Relaxed structures from a DFT study of ZrCl4 adsorbed on Ir(111), with a quarter layer of O in fcc hollows (2×2)

They can include metastable forms and reference structures, such as a clean host or a free molecule. Learned potentials proposed many of the starting structures, and made any amorphous part.

A slab (Cl4Ir64O4Zr), relaxed in rev-vdW-DF2 with the first 32 atoms held:
73
Lattice="10.9141 0 0 -5.4571 9.4519 0 0 0 29.1885" pbc="T T F"
Ir 0 1.575 5.033
Ir 2.729 1.575 5.033
Ir 5.457 1.575 5.033
Ir 8.186 1.575 5.033
Ir -1.364 3.938 5.033
Ir 1.364 3.938 5.033
Ir 4.092 3.938 5.033
Ir 6.821 3.938 5.033
Ir -2.729 6.302 5.033
Ir 0 6.302 5.033
Ir 2.729 6.302 5.033
Ir 5.457 6.302 5.033
Ir -4.092 8.664 5.033
Ir -1.364 8.664 5.033
Ir 1.364 8.664 5.033
Ir 4.092 8.664 5.033
Ir 1.364 0.788 7.26
Ir 4.092 0.788 7.26
Ir 6.821 0.788 7.26
Ir 9.55 0.788 7.26
Ir 0 3.15 7.26
Ir 2.729 3.15 7.26
Ir 5.457 3.15 7.26
Ir 8.186 3.15 7.26
Ir -1.364 5.514 7.26
Ir 1.364 5.514 7.26
Ir 4.092 5.514 7.26
Ir 6.821 5.514 7.26
Ir -2.729 7.877 7.26
Ir 0 7.877 7.26
Ir 2.729 7.877 7.26
Ir 5.457 7.877 7.26
Ir 4.099 2.361 9.442
Ir -0.004 4.717 9.447
Ir 2.735 4.722 9.432
Ir 5.462 4.722 9.442
Ir -4.088 7.089 9.44
Ir 1.37 7.097 9.447
Ir -2.725 9.449 9.44
Ir -5.455 9.45 9.432
Ir -1.363 2.376 9.466
Ir 1.365 2.369 9.479
Ir 6.828 2.36 9.464
Ir -2.718 4.72 9.459
Ir -1.352 7.083 9.473
Ir 4.088 7.085 9.479
Ir 0.011 9.446 9.459
Ir 2.718 9.445 9.466
Ir 4.089 3.941 11.628
Ir -4.1 8.668 11.631
Ir 0.049 1.582 11.698
Ir 2.682 1.602 11.716
Ir 5.503 1.616 11.704
Ir 8.131 1.607 11.695
Ir -1.348 3.946 11.709
Ir 1.388 3.877 11.661
Ir 6.809 3.878 11.704
Ir -0.068 6.34 11.652
Ir 2.794 6.312 11.661
Ir 5.41 6.329 11.716
Ir -2.713 6.352 11.694
Ir -1.4 8.626 11.694
Ir 1.365 8.647 11.709
Ir 4.112 8.618 11.698
O 4.094 0.798 12.936
O 9.542 0.792 12.938
O 6.813 5.508 12.936
O 1.353 5.52 13.026
Cl -1.229 4.068 14.142
Cl 1.32 8.482 14.142
Zr -0.029 6.318 14.483
Cl -1.968 7.438 15.224
Cl 1.17 5.626 16.368

A slab (Cl4Ir64O4Zr), relaxed in vdW-DF2 with the first 32 atoms held:
73
Lattice="11.2731 0 0 -5.6365 9.7628 0 0 0 30.1484" pbc="T T F"
Ir 0 1.627 5.198
Ir 2.818 1.627 5.198
Ir 5.637 1.627 5.198
Ir 8.455 1.627 5.198
Ir -1.409 4.068 5.198
Ir 1.409 4.068 5.198
Ir 4.227 4.068 5.198
Ir 7.045 4.068 5.198
Ir -2.818 6.509 5.198
Ir 0 6.509 5.198
Ir 2.818 6.509 5.198
Ir 5.637 6.509 5.198
Ir -4.227 8.949 5.198
Ir -1.409 8.949 5.198
Ir 1.409 8.949 5.198
Ir 4.227 8.949 5.198
Ir 1.409 0.814 7.499
Ir 4.227 0.814 7.499
Ir 7.045 0.814 7.499
Ir 9.864 0.814 7.499
Ir 0 3.254 7.499
Ir 2.818 3.254 7.499
Ir 5.637 3.254 7.499
Ir 8.455 3.254 7.499
Ir -1.409 5.695 7.499
Ir 1.409 5.695 7.499
Ir 4.227 5.695 7.499
Ir 7.045 5.695 7.499
Ir -2.818 8.136 7.499
Ir 0 8.136 7.499
Ir 2.818 8.136 7.499
Ir 5.637 8.136 7.499
Ir 4.233 2.438 9.741
Ir 2.827 4.876 9.73
Ir 5.643 4.878 9.741
Ir -4.223 7.323 9.74
Ir -5.634 9.761 9.733
Ir -2.816 9.76 9.74
Ir 7.049 2.439 9.768
Ir -1.41 2.453 9.772
Ir 1.407 2.451 9.779
Ir -2.804 4.874 9.76
Ir -0.004 4.878 9.75
Ir -1.4 7.317 9.767
Ir 1.41 7.328 9.75
Ir 4.217 7.319 9.779
Ir 0.013 9.755 9.76
Ir 2.808 9.758 9.772
Ir 4.223 4.071 12
Ir -0.12 6.578 12.046
Ir -4.24 8.956 12
Ir 0.103 1.671 12.106
Ir 2.732 1.686 12.126
Ir 5.717 1.689 12.111
Ir 8.345 1.691 12.099
Ir 1.44 3.973 12.056
Ir 7.033 3.968 12.111
Ir -1.387 4.08 12.082
Ir 2.916 6.53 12.056
Ir -2.773 6.583 12.09
Ir 5.542 6.554 12.126
Ir 4.241 8.838 12.106
Ir -1.451 8.873 12.09
Ir 1.409 8.924 12.082
O 9.86 0.816 13.222
O 4.22 0.817 13.259
O 7.038 5.699 13.259
O 1.381 5.711 13.392
Cl -1.186 4.21 14.657
Cl 1.398 8.684 14.657
Zr 0.166 6.412 15.03
Cl -1.793 7.544 15.826
Cl 1.459 5.666 16.872
